Relaxed structures: R-3m BaTiF6(10-10) on C2221 Y3TaO7(010)

1 cell of BaTiF6(10-10) on 1 of Y3TaO7(010), with [0001] along [001]; the film is strained by +3.5% and +1.4% in the plane and −1.0% along its normal. The learned potential PET-MAD placed the film on the substrate, for up to three pairs of terminations. DFT then relaxed up to 6 Å on each side of the interface, with the rest of the substrate held and the rest of the film rigid, and the same atoms of each slab alone.

The interface (9 Ba, 54 F, 56 O, 8 Ta, 9 Ti and 24 Y atoms), relaxed in r2SCAN+rVV10:
160
Lattice="7.4245 0 0 0 7.4513 0 0 0 56" pbc="T T F"
O 1.857 7.445 6.82
Y 1.898 1.614 8.099
Y 1.816 5.825 8.101
O 1.857 3.72 8.847
O 3.884 1.573 9.147
O 7.311 1.581 9.107
O 3.827 5.861 9.112
O 7.254 5.867 9.155
O 1.857 7.448 9.723
Ta 3.769 0.025 10.286
Ta 7.372 7.423 10.286
Y 0.109 3.518 10.369
Y 3.6 3.925 10.374
O 5.569 7.449 11.054
O 5.569 3.727 11.464
O 3.42 1.295 11.747
O 0.178 1.525 11.66
O 1.853 3.727 11.727
O 3.531 5.932 11.664
O 0.297 6.171 11.756
Y 5.521 1.727 12.762
Y 5.618 5.725 12.761
Y 1.804 1.944 13.128
Y 1.91 5.505 13.132
O 5.568 0 14.129
O 1.856 0 14.23
O 7.117 2.353 14.246
O 4.02 5.098 14.246
O 3.9 2.202 14.293
O 7.236 5.249 14.293
O 1.856 3.726 14.877
Y 3.712 0.195 15.581
Ta 0 3.718 15.581
Ta 3.712 3.733 15.581
Y 0 7.256 15.581
O 5.568 3.726 16.286
O 5.568 0 16.932
O 3.524 2.202 16.869
O 0.308 2.353 16.916
O 3.405 5.098 16.916
O 0.188 5.249 16.869
O 1.856 0 17.034
Y 5.622 1.991 18.014
Y 5.515 5.46 18.014
Y 1.91 1.735 18.382
Y 1.802 5.716 18.382
O 5.568 3.726 19.362
O 4.02 1.372 19.479
O 7.236 1.524 19.527
O 1.856 3.726 19.463
O 3.9 5.928 19.527
O 7.117 6.079 19.479
O 1.856 0 20.11
Ta 3.712 0.008 20.814
Y 0 3.531 20.814
Y 3.712 3.921 20.814
Ta 0 7.444 20.814
O 5.568 0 21.519
O 3.405 1.372 22.15
O 0.188 1.524 22.102
O 3.524 5.928 22.102
O 0.308 6.079 22.15
O 5.568 3.726 22.166
O 1.856 3.726 22.267
Y 5.523 1.781 23.221
Y 5.616 5.666 23.25
Y 1.801 2.006 23.633
Y 1.906 5.446 23.644
O 5.603 0.014 24.551
O 7.121 2.46 24.644
O 3.909 2.219 24.715
O 4.005 5.106 24.748
O 7.234 5.224 24.743
O 1.842 0.001 24.869
O 1.867 3.713 25.38
Y 3.853 0.238 25.895
Y 7.29 7.203 25.963
Ta 0.051 3.676 26.128
Ta 3.67 3.742 26.16
O 5.584 3.709 26.732
O 0.183 2.106 27.253
O 3.622 2.103 27.287
O 0.139 5.31 27.304
O 5.513 7.393 27.318
O 3.502 5.128 27.431
Y 5.626 2.011 28.328
Y 5.553 5.346 28.358
O 5.932 3.673 29.681
F 6.497 7.329 29.673
F 4.272 1.228 30.173
F 4.165 6.169 30.163
Ba 1.481 7.145 30.955
Ti 5.189 7.395 31.136
F 3.665 3.711 31.526
F 6.399 1.174 31.754
F 6.302 6.079 31.774
F 1.534 2.147 31.941
F 1.256 4.74 31.941
F 3.899 7.379 32.435
Ba 6.164 3.615 32.507
Ti 2.438 3.53 32.871
F 1.034 7.225 33.523
F 3.561 2.31 33.688
F 3.278 4.983 33.683
F 1.136 3.457 34.221
F 6.158 1.051 34.307
F 6.173 5.922 34.326
Ti 7.29 7.231 35.033
Ba 3.582 7.262 35.134
F 5.969 3.506 35.63
F 1.03 1.056 35.772
F 1.032 5.964 35.777
F 3.676 2.234 36.386
F 3.672 4.779 36.385
F 6.161 7.235 36.53
Ba 1.116 3.507 37.129
Ti 4.828 3.508 37.129
F 3.494 7.232 37.729
F 5.982 2.238 37.876
F 5.98 4.782 37.871
F 1.198 1.053 38.484
F 1.202 5.959 38.485
F 3.686 3.509 38.629
Ti 2.353 7.234 39.229
Ba 6.066 7.233 39.228
F 1.019 3.506 39.828
F 3.505 1.056 39.97
F 3.507 5.964 39.975
F 6.151 2.234 40.585
F 6.147 4.779 40.583
F 1.211 7.235 40.728
Ba 3.591 3.507 41.327
Ti 7.302 3.508 41.328
F 5.969 7.232 41.927
F 1.032 2.238 42.074
F 1.03 4.782 42.069
F 3.672 1.053 42.682
F 3.676 5.959 42.684
F 6.161 3.509 42.827
Ti 4.829 7.233 43.409
Ba 1.104 7.237 43.478
F 5.946 1.079 44.153
F 3.593 3.508 44.194
F 5.946 5.94 44.16
F 1.32 2.197 44.762
F 1.319 4.821 44.753
F 3.675 7.238 44.91
Ba 6.081 3.51 45.549
Ti 2.329 3.512 45.617
F 0.904 7.236 46.143
F 3.438 2.236 46.477
F 3.443 4.789 46.469
F 6.12 1.129 46.92
F 1.06 3.521 46.923
F 6.136 5.878 46.93
Ba 3.48 7.239 47.483
Ti 7.241 7.238 47.737
F 0.98 1.039 48.397
F 1.008 6.015 48.409
F 5.954 7.237 49.06

The strained slab of R-3m BaTiF6(10-10) alone (9 Ba, 54 F and 9 Ti atoms), relaxed in r2SCAN+rVV10:
72
Lattice="7.4245 0 0 0 7.4513 0 0 0 33.6" pbc="T T F"
F 6.18 7.257 7.002
F 3.706 1.048 7.649
F 3.702 6.019 7.661
Ti 4.889 7.262 8.322
Ba 1.238 7.254 8.543
F 5.996 1.164 9.129
F 3.66 3.532 9.116
F 5.995 5.911 9.136
F 1.275 2.245 9.566
F 1.264 4.806 9.557
F 3.795 7.268 9.908
Ti 2.382 3.532 10.416
Ba 6.053 3.533 10.503
F 1.029 7.252 11.114
F 3.392 2.224 11.282
F 3.381 4.854 11.272
F 1.117 3.532 11.841
F 6.186 1.104 11.878
F 6.185 5.954 11.884
Ba 3.601 7.258 12.576
Ti 7.304 7.256 12.621
F 5.974 3.529 13.201
F 1.036 1.079 13.344
F 1.038 5.986 13.348
F 3.682 2.256 13.958
F 3.678 4.801 13.956
F 6.166 7.258 14.101
Ba 1.121 3.53 14.7
Ti 4.833 3.53 14.701
F 3.499 7.254 15.301
F 5.987 2.26 15.447
F 5.985 4.805 15.443
F 1.203 1.075 16.055
F 1.207 5.982 16.057
F 3.691 3.532 16.2
Ti 2.358 7.256 16.8
Ba 6.071 7.256 16.799
F 1.024 3.529 17.4
F 3.51 1.079 17.542
F 3.512 5.986 17.546
F 6.157 2.256 18.156
F 6.153 4.801 18.154
F 1.216 7.258 18.299
Ba 3.596 3.53 18.898
Ti 7.308 3.53 18.899
F 5.974 7.254 19.499
F 1.038 2.26 19.645
F 1.036 4.805 19.641
F 3.678 1.075 20.253
F 3.682 5.982 20.255
F 6.166 3.532 20.398
Ba 1.109 7.259 21.05
Ti 4.834 7.256 20.981
F 5.951 1.102 21.724
F 5.951 5.963 21.731
F 3.598 3.53 21.766
F 1.325 2.22 22.334
F 1.325 4.844 22.325
F 3.68 7.26 22.482
Ba 6.086 3.533 23.12
Ti 2.334 3.534 23.189
F 0.909 7.259 23.714
F 3.443 2.258 24.048
F 3.448 4.812 24.041
F 6.126 1.152 24.492
F 1.065 3.543 24.494
F 6.141 5.9 24.502
Ba 3.485 7.261 25.055
Ti 7.246 7.261 25.308
F 0.986 1.062 25.969
F 1.014 6.037 25.98
F 5.959 7.26 26.631
